Relaxed structures: amorphous Si25Se54S21

A learned potential made each cell by melting and quenching, and DFT then relaxed it at 0 K.

A cell of the glass, with its volume free (21 S, 54 Se and 25 Si atoms), relaxed in r2SCAN+rVV10:
100
Lattice="14.2846 0 0 0 14.2846 0 0 0 14.2846" pbc="T T T"
Se 12.602 7.854 0.174
Se 5.943 7.114 0.769
Se 3.353 9.613 0.879
S 4.584 13.068 0.904
Si 5.182 11.024 1.007
Si 13.515 6.047 1.23
Se 7.459 0.803 1.269
S 10.604 2.689 1.384
Se 8.762 12.025 1.411
Si 11.616 0.818 1.609
S 13.727 0.976 1.72
Si 10.013 10.127 1.664
Se 1.377 6.459 1.831
Se 2.781 1.492 2.127
Se 4.616 3.058 2.15
S 11.917 11.026 2.102
Si 4.821 8.489 2.209
Se 6.829 5.518 2.298
Si 9.174 1.605 2.531
Si 3.774 13.829 2.752
Si 6.25 1.673 2.98
Se 6.075 10.254 2.957
Se 12.56 5.496 3.22
S 9.53 8.759 3.219
S 10.515 0.109 3.295
Se 2.102 12.49 3.535
Se 12.896 9.656 3.618
S 3.979 7.308 3.765
Si 0.382 6.091 3.868
Se 7.958 2.731 4.113
Si 5.723 6.153 4.217
Se 5.373 0.018 4.31
Se 1.7 4.387 4.571
Si 10.859 9.589 4.691
S 13.16 2.345 4.822
Se 10.126 11.65 5.409
Se 5.232 4.357 5.502
Se 0.286 7.727 5.476
S 6.983 7.256 5.553
Si 1.745 13.401 5.637
S 11.286 2.361 5.689
Se 2.083 1.324 6
S 13.926 13.267 6.025
Se 3.035 10.278 6.128
Si 14.107 1.101 6.302
Se 13.584 5.873 6.714
Se 10.733 8.426 6.651
Se 1.273 4.675 6.907
Si 6.491 5.681 6.898
Se 3.123 12.433 7.149
Se 8.217 0.893 7.338
Si 9.809 10.441 7.306
Se 7.545 10.337 7.519
Se 11.834 3.24 7.622
Se 6.114 14.03 7.746
Se 8.361 4.811 7.856
Se 3.439 8.917 7.969
S 13.232 1.605 8.218
Se 13.928 9.714 8.292
Se 5.163 6.043 8.712
S 10.79 11.566 8.846
Si 1.506 8.814 9.238
Se 9.172 1.037 9.485
Si 6.823 4.755 9.554
Se 1.694 6.557 9.58
Se 6.657 12.74 9.561
Se 7.306 9.306 9.684
Se 2.339 0.833 9.946
S 5.929 2.855 9.883
Se 13.602 12.952 10.098
Se 9.422 8.502 10.249
Si 13.863 10.703 10.364
Se 1.883 3.042 10.653
Si 10.428 10.511 10.693
Si 7.404 1.626 10.792
Se 10.972 4.123 10.827
Se 11.939 6.291 11.033
Se 1.551 9.949 11.221
Se 7.508 5.842 11.416
Si 0.883 14.063 11.36
Se 6.12 14.146 11.455
S 12.281 9.926 11.618
Se 1.209 6.209 11.869
Se 9.141 12.012 11.864
Si 9.14 4.459 12.163
S 14.123 1.243 12.532
Se 4.442 4.629 12.635
Se 8.434 2.365 12.701
S 2.087 12.994 12.741
Se 2.799 3.041 12.835
Se 3.169 6.653 13.004
Si 11.87 6.049 13.299
S 6.242 10.665 13.432
Si 8.358 10.94 13.744
S 13.226 4.55 14.012
Se 9.735 5.631 14.01
Se 0.393 12.234 13.984
S 9.498 9.168 14.096
Si 13.544 14.236 14.122
S 11.457 13.849 14.165

A cell of the glass, with its volume free (21 S, 54 Se and 25 Si atoms), relaxed in r2SCAN+rVV10:
100
Lattice="14.3913 0 0 0 14.3913 0 0 0 14.3913" pbc="T T T"
Se 9.21 7.027 0.319
S 3.533 7.231 0.337
Se 13.782 3.12 0.37
Si 1.843 5.916 0.354
S 7.181 7.7 0.936
Se 5.712 4.342 1.081
Se 7.842 12.45 1.416
S 5.01 10.174 1.49
Se 0.134 14.095 1.532
Si 5.581 12.225 1.61
Se 11.275 12.358 1.82
S 7.188 1.478 1.906
Se 11.075 1.701 1.864
Si 6.663 6.066 2.209
Si 3.219 7.233 2.448
Si 12.383 14.263 2.353
Se 10.035 6.967 2.507
Se 1.657 5.575 2.611
Si 5.667 2.74 2.729
Se 3.482 2.058 2.85
Si 7.271 14.02 2.974
Se 2.363 9.272 3.12
Se 8.564 5.276 3.273
Se 5.223 13.213 3.611
Se 5.134 6.926 3.697
Si 11.288 1.806 4.127
Se 13.374 10.201 4.196
S 12.519 0.09 4.456
Se 0.551 8.509 4.501
Se 8.844 13.844 4.636
Se 12.3 3.768 4.71
Se 6.074 3.147 4.937
Si 3.805 2.469 5.077
Se 6.092 9.617 5.072
S 1.065 1.72 5.251
Se 9.317 1.677 5.269
Se 1.507 12.458 5.305
Se 10.75 7.46 5.987
Se 3.497 4.505 6.059
Se 4.003 9.147 6.138
Si 13.981 11.397 6.089
Si 1.844 0.034 6.4
Se 4.054 0.593 6.397
Se 10.155 9.646 6.357
Se 1.222 5.024 6.647
Se 6.47 11.465 6.628
Se 8.702 6.529 6.836
Si 0.435 2.941 6.901
S 12.362 12.546 6.896
Se 12.566 3.172 6.999
S 9.446 4.468 7.041
S 14.275 10.073 7.739
Si 5.177 10.051 7.847
Se 7.271 0.202 7.866
S 0.923 14.304 8.303
S 5.575 6.651 8.437
Si 12.534 11.107 8.466
Se 10.577 9.914 8.684
Se 1.239 2.051 8.846
Se 6.535 8.577 8.999
S 3.806 11.037 9.143
Si 9.259 4.27 9.154
Se 8.845 13.652 9.22
Se 5.29 0.079 9.371
S 7.267 3.605 9.43
Se 7.556 11.849 10.096
Se 10.782 2.872 10.175
Se 3.941 4.074 10.204
S 12.833 12.177 10.291
S 9.593 6.012 10.35
Si 4.714 6.284 10.367
Se 12.482 7.395 10.739
Se 2.887 7.638 10.712
Si 3.661 9.807 10.879
S 14.062 8.965 11.028
Se 14.374 4.35 11.182
Se 6.244 13.493 11.2
Si 6.873 4.14 11.461
Si 10.106 4.426 11.718
Si 12.767 10.546 11.674
Se 1.977 11.136 11.743
S 5.073 3.056 11.844
Se 6.303 6.314 11.972
Se 10.685 9.669 12.015
Se 5.422 9.873 12.335
Si 13.187 5.875 12.353
Se 1.261 1.087 12.581
S 8.43 3.669 12.846
Se 9.869 11.789 12.785
Si 0.84 3.293 13.032
Se 11.96 0.259 13.17
S 11.404 5.048 13.269
S 2.611 4.308 13.613
S 13.399 11.309 13.567
Se 2.013 10.182 13.906
Si 4.175 10.817 14.022
Si 11.694 12.503 13.966
Si 13.952 0.934 14.116
Se 14.198 6.872 14.151
Se 4.392 13.08 14.247

A cell of the glass, with its volume free (21 S, 54 Se and 25 Si atoms), relaxed in r2SCAN+rVV10:
100
Lattice="14.5353 0 0 0 14.5353 0 0 0 14.5353" pbc="T T T"
S 8.125 8.59 0.602
Si 6.472 3.309 1.027
Se 11.182 7.146 0.987
Se 5.155 12.296 1.239
S 4.979 4.786 1.485
Si 3.26 3.549 1.629
Se 3.101 13.356 1.729
Se 6.153 1.203 1.835
Se 8.44 4.181 1.795
S 1.421 4.611 1.915
Se 0.17 1.146 1.963
Si 9.504 8.149 2.177
Se 4.896 10.369 2.515
Se 11.675 3.342 2.679
S 10.161 0.093 3.03
Si 1.145 2.853 3.14
Se 10.041 10.051 3.314
S 3.217 2.417 3.441
Se 13.578 6.339 3.701
Si 10.212 2.048 3.903
Se 8.771 6.832 3.891
Se 8.266 3.244 3.984
Si 3.024 12.913 3.968
Se 0.805 12.448 4.212
Si 12.784 4.316 4.393
Se 5.168 7.018 4.408
Se 1.971 9.014 4.522
Se 4.735 11.511 4.572
Si 9.196 8.775 5.01
Se 0.013 3.001 5.103
S 12.091 12.717 5.129
Si 10.363 13.985 5.069
Si 3.312 7.548 5.636
S 3.184 14.349 5.598
Si 0.021 6.632 5.759
S 7.415 9.603 5.844
Se 8.772 12.62 5.878
Se 2.092 5.666 6.042
Se 10.554 1.487 6.099
Se 11.426 4.798 6.144
Se 0.243 8.861 6.142
Si 1.361 13.439 6.188
Si 6.185 7.882 6.268
Se 11.027 8.458 6.362
Se 7.171 14.198 6.784
S 14.437 0.204 7.054
Se 12.065 12.039 7.254
Se 13.265 5.623 7.404
Se 7.698 6.554 7.377
Se 5.095 2.135 7.481
Se 4.358 8.464 7.491
S 5.696 12.735 7.479
Se 1.452 11.87 7.859
Si 13.994 12.947 8.129
Se 7.001 3.12 8.458
Si 10.554 8.738 8.553
Se 6.483 5.324 8.99
Se 9.336 10.59 9.096
Se 4.272 0.922 9.308
Se 7.119 9.836 9.401
Si 6.31 11.977 9.404
S 12.416 9.351 9.494
Se 3.039 5.684 9.634
S 10.21 6.996 9.754
Se 0.696 5.548 9.931
Se 13.366 1.755 10.184
Se 12.284 3.851 10.188
S 13.688 12.882 10.219
Se 2.606 2.227 10.276
S 4.435 11.821 10.426
Se 7.724 13.497 10.362
Se 11.424 13.122 10.512
Se 1.178 9.199 10.628
Se 10.063 3.427 10.753
Si 11.567 8.108 11.011
Se 3.638 4.107 11.25
Si 0.436 7.215 11.457
Se 4.889 8.329 11.476
Si 4.95 10.522 12.074
S 12.96 7.015 12.2
Si 2.761 8.777 12.232
Si 13.517 1.484 12.454
Se 10.297 9.317 12.488
Si 6.878 13.147 12.456
S 11.435 13.316 12.648
Se 4.926 14.268 12.859
Se 10.001 4.013 13.021
S 6.801 11.067 12.973
Se 8.511 5.844 13.087
Se 0.571 14.497 13.06
Se 11.48 0.925 13.34
Se 1.788 7.022 13.305
S 3.22 10.552 13.344
S 6.558 2.894 13.468
S 14.163 3.226 13.496
S 8.164 14.177 13.805
Si 9.64 7.674 13.928
Si 6.439 0.87 14.134
Se 3.097 2.321 14.247
Si 0.904 1.753 14.433

A cell of the glass, with its volume free (21 S, 54 Se and 25 Si atoms), relaxed in r2SCAN+rVV10:
100
Lattice="14.4692 0 0 0 14.4692 0 0 0 14.4692" pbc="T T T"
Si 6.18 7.881 0.038
Se 13.746 3.682 0.166
Se 1.616 3.835 0.505
S 7.443 6.199 0.508
Si 3.563 9.721 0.539
Se 4.049 7.485 0.727
Si 13.211 5.791 0.853
Se 6.977 9.842 0.937
Se 9.242 1.936 1.118
Si 7.01 1.502 1.23
Se 10.98 5.681 1.312
Se 1.571 10.497 1.292
Se 5.021 10.866 1.815
S 5.845 3.142 1.993
Si 10.505 9.715 2.03
Se 9.447 11.738 2.279
S 6.49 0.004 2.665
Si 1.157 4.395 2.664
Se 14.462 6.355 2.685
Se 12.699 9.743 2.688
Se 9.632 2.748 3.294
Si 5.467 1.674 3.506
Se 3.322 0.948 3.643
Se 9.666 8.29 3.599
S 0.248 2.735 3.692
Se 12.01 14.194 3.674
S 2.932 4.607 3.837
S 6.373 6.527 4.234
Si 10.432 12.592 4.158
Si 10.298 0.945 4.548
Si 2.204 2.716 4.543
Se 3.364 8.371 4.617
Si 11.517 9.22 4.595
S 8.945 13.831 5.047
Se 6.64 10.064 5.254
Si 5.498 8.103 5.366
Se 2.961 10.595 5.374
Se 6.572 2.059 5.49
Se 11.069 11.117 5.769
Si 6.572 5.615 6.175
Se 12.439 7.916 6.227
Se 0.105 8.982 6.195
Se 10.505 2.237 6.417
Si 4.945 11.058 6.415
Se 5.313 3.757 6.538
S 13.907 4.698 6.503
Se 5.123 13.307 6.564
S 2.278 2.487 6.658
Se 8.758 5.197 6.711
Se 9.357 7.483 6.706
S 13.841 1.042 6.918
Si 0.278 2.896 7.29
Se 5.642 7.202 7.489
S 0.508 12.349 7.525
Si 11.918 1.171 7.833
Si 0.087 10.322 8.071
Se 2.339 6.172 8.194
S 11.497 13.58 8.154
Se 8.632 11.506 8.268
Si 0.233 5.348 8.378
S 4.957 10.521 8.493
Si 5.351 12.594 8.737
Se 9.875 8.147 8.92
Si 13.345 12.712 8.859
Se 8.006 2.512 9.067
S 12.741 10.683 9.179
S 0.286 3.43 9.351
S 13.734 6.873 9.485
Se 8.137 9.507 9.524
S 11.706 2.432 9.564
Se 1.702 9.67 9.573
Se 7.435 12.955 9.638
Se 3.281 2.427 9.781
Se 7.648 4.693 9.825
Si 1.349 7.439 9.795
Se 5.101 0.986 9.97
S 4.059 13.45 10.174
Se 9.767 1.592 10.289
S 14.054 14.079 10.375
Se 3.892 5.489 11.784
Se 1.983 6.887 11.932
Se 3.041 3.311 11.956
Se 6.94 4.229 12.063
Se 10.004 6.293 12.175
Se 6.53 7.964 12.238
Si 0.017 13.349 12.325
Se 14.124 11.124 12.652
Se 8.997 12.652 12.715
Si 7.814 6.173 12.869
S 3.42 10.26 12.939
Se 11.599 0.745 12.969
Se 2.115 13.557 13.227
S 13.649 0.334 13.641
Se 6.42 0.901 13.561
Si 1.71 11.349 13.625
Se 13.226 7.391 13.679
Se 6.961 13.077 13.803
Si 10.987 7.159 14.048
Se 10.66 13.361 14.173
Se 10.032 9.23 14.321

A cell of the glass, with its volume free (21 S, 54 Se and 25 Si atoms), relaxed in r2SCAN+rVV10:
100
Lattice="14.567 0 0 0 14.567 0 0 0 14.567" pbc="T T T"
S 3.904 1.45 0.297
Si 5.945 0.845 0.445
Se 0.612 2.576 0.443
S 13.447 13.87 0.376
Se 5.917 13.31 1.331
Si 0.055 0.658 1.565
Se 7.277 2.273 1.634
Se 6.104 9.398 1.573
Se 11.327 10.643 1.789
Si 9.685 12.204 2.044
S 1.705 13.957 2.088
Si 3.327 0.76 2.244
Se 3.401 6.145 2.162
Se 10.444 5.403 2.28
Se 5.699 5.545 2.278
Se 11.256 3.229 2.434
S 10.414 14.159 2.5
S 14.456 4.901 2.947
Si 6.212 7.63 3.04
Se 2.791 2.733 3.222
Se 5.07 14.301 3.325
S 13.639 1.175 3.406
Si 13.202 3.281 3.636
Se 8.382 7.734 3.784
Se 12.668 8.029 3.774
Se 8.435 11.825 3.925
Se 8.825 5.448 4.083
Se 13.747 10.018 4.178
Si 3.404 6.632 4.396
Si 9.663 13.687 4.447
Si 14.181 6.372 4.48
S 4.912 8.152 4.68
Se 1.457 7.638 5.005
Se 8.173 0.635 5.306
Si 2.554 2.163 5.409
S 9.489 2.486 5.406
S 11.401 13.297 5.635
S 13.238 3.257 5.76
Se 1.092 0.5 5.993
Se 4.074 5.106 5.968
Se 12.89 5.432 6.15
Se 4.503 1.295 6.273
Se 1.981 4.112 6.443
Se 10.391 8.575 6.537
Se 13.74 10.255 6.626
Se 7.809 5.201 7.243
S 3.28 12.533 7.229
Si 2.879 0.066 7.318
Se 12.646 8.388 7.33
Se 9.44 3.397 7.367
Se 8.322 12.425 7.499
Si 10.493 13.121 7.563
Se 8.979 8.684 8.417
Se 10.648 0.588 8.612
Si 9.221 10.886 8.924
Se 11.409 11.514 8.899
Se 14.206 13.334 8.985
Si 4.168 12.21 9.136
Se 4.956 3.735 9.239
S 5.406 10.458 9.213
S 2.766 0.891 9.296
Se 6.879 5.209 9.332
Si 12.6 0.248 9.725
Se 13.868 2.142 9.739
Se 5.715 13.75 9.825
Si 0.81 0.447 10.031
S 2.546 11.938 10.475
Si 6.343 11.719 10.676
Se 10.738 4.108 10.756
Se 14.259 5.683 10.916
S 11.428 7.588 11.121
Se 14.528 9.406 11.071
Se 8.462 11.096 11.083
Se 4.563 3.532 11.503
Si 12.123 5.656 11.722
Se 3.46 8.662 11.757
Se 11.882 14.216 11.818
Se 1.017 4.125 12.17
Si 3.44 10.929 12.152
Se 1.209 14.56 12.241
Se 3.105 5.2 12.308
Si 12.717 8.851 12.287
Se 11.556 10.778 12.619
Si 1.475 9.076 12.774
Se 5.471 11.658 12.808
Si 10.084 4.001 12.945
Si 13.671 0.301 13.057
S 6.795 1.062 13.068
S 8.036 4.504 13.29
Se 13.304 2.485 13.579
S 10.083 2.052 13.804
S 11.557 5.329 13.771
Se 1.923 11.052 13.845
S 0.882 7.46 14.02
Si 8.026 2.507 14.072
S 7.055 8.559 14.31
Se 13.405 8.247 14.416
Si 10.185 10.33 14.4
Se 9.218 8.216 14.47
Se 8.714 12.072 14.544

A cell of the glass, with its volume free (21 S, 54 Se and 25 Si atoms), relaxed in r2SCAN+rVV10:
100
Lattice="14.4631 0 0 0 14.4631 0 0 0 14.4631" pbc="T T T"
S 10.948 1.984 0.325
S 7.381 2.24 0.431
Se 12.937 10.013 0.432
S 1.643 14.083 0.411
S 4.629 6.506 0.761
Si 0.154 12.597 0.799
Si 10.416 3.961 0.891
Si 7.291 0.269 1.238
Se 12.338 5.052 1.479
Se 5.148 14.042 1.524
Se 6.777 9.035 1.565
Si 5.327 7.547 2.505
Si 13.077 10.467 2.671
Se 9.262 4.02 2.857
S 14.304 12.211 2.909
Se 4.08 3.265 3.071
S 8.022 0.011 3.235
Se 0.599 3.702 3.304
S 11.07 10.754 3.339
Si 11.071 5.318 3.357
Se 9.989 7.321 3.499
Si 6.041 13.772 3.618
Se 12.048 1.395 3.705
Se 3.676 8.577 3.676
Se 2.567 6.487 3.925
Se 13.642 8.609 3.893
Se 6.346 6.111 3.954
Se 3.393 12.062 3.96
S 1.769 0.527 4.116
Si 2.31 2.572 4.328
Si 11.414 8.876 4.331
Se 5.684 11.608 4.311
Si 4.363 5.109 4.411
Si 13.284 3.097 4.606
S 12.155 4.871 5.131
Si 3.212 13.935 5.312
Se 5.211 0.546 5.366
Si 12.032 0.886 5.924
S 8.534 12.749 5.956
S 10.871 9.299 6.366
S 12.038 13.26 6.378
Se 4.611 4.337 6.541
Se 13.784 2.166 6.638
Se 2.561 3.121 6.56
Se 8.359 4.74 6.557
S 0.379 10.765 6.565
Se 10.085 1.456 7.003
S 3.716 10.205 6.958
S 8.541 6.787 7.114
Si 10.07 13.654 7.136
Se 10.746 7.349 7.385
Se 7.272 9.827 7.431
Se 2.431 13.687 7.477
Si 2.098 11.432 7.636
Si 7.8 12.008 7.813
Si 5.309 10.567 8.331
Si 14.283 10.126 8.535
Se 8.102 3.602 8.747
Se 13.927 7.898 8.723
Se 5.831 12.749 8.695
Se 1.619 6.955 8.888
S 12.343 10.867 9.083
Se 9.487 12.766 9.16
Se 13.882 4.543 9.339
S 1.448 10.97 9.632
Se 12.643 2.606 10.048
Se 1.488 3.486 10.072
Se 7.328 5.287 10.073
Se 4.811 9.207 10.098
Se 4.961 5.373 10.16
S 9.127 8.769 10.437
Se 5.27 1.162 10.828
Se 2.143 7.467 11.119
Si 0.06 2.127 11.236
Se 12.315 10.656 11.3
Se 0.596 14.379 11.251
Se 11.801 6.778 11.423
Si 10.9 8.85 11.639
Se 9.177 2.032 11.675
Se 3.754 12.49 11.739
Se 3.556 2.422 11.856
Si 4.997 10.577 11.892
S 10.246 3.986 12.037
Se 4.602 4.472 12.28
Si 8.148 9.103 12.31
Se 5.465 13.99 12.431
Se 0.892 5.993 12.45
Se 7.138 11.141 12.454
S 6.848 7.446 12.675
Se 13.468 7.152 13.089
S 14.446 2.444 13.38
Si 0.171 0.322 13.472
Se 3.915 9.449 13.553
Se 9.177 4.973 13.704
Se 9.942 9.23 13.704
Si 9.103 1.445 13.874
Se 12.847 13.573 14.214
Se 8.713 13.695 14.216
Si 5.616 8.131 14.273
Se 0.694 10.588 14.327
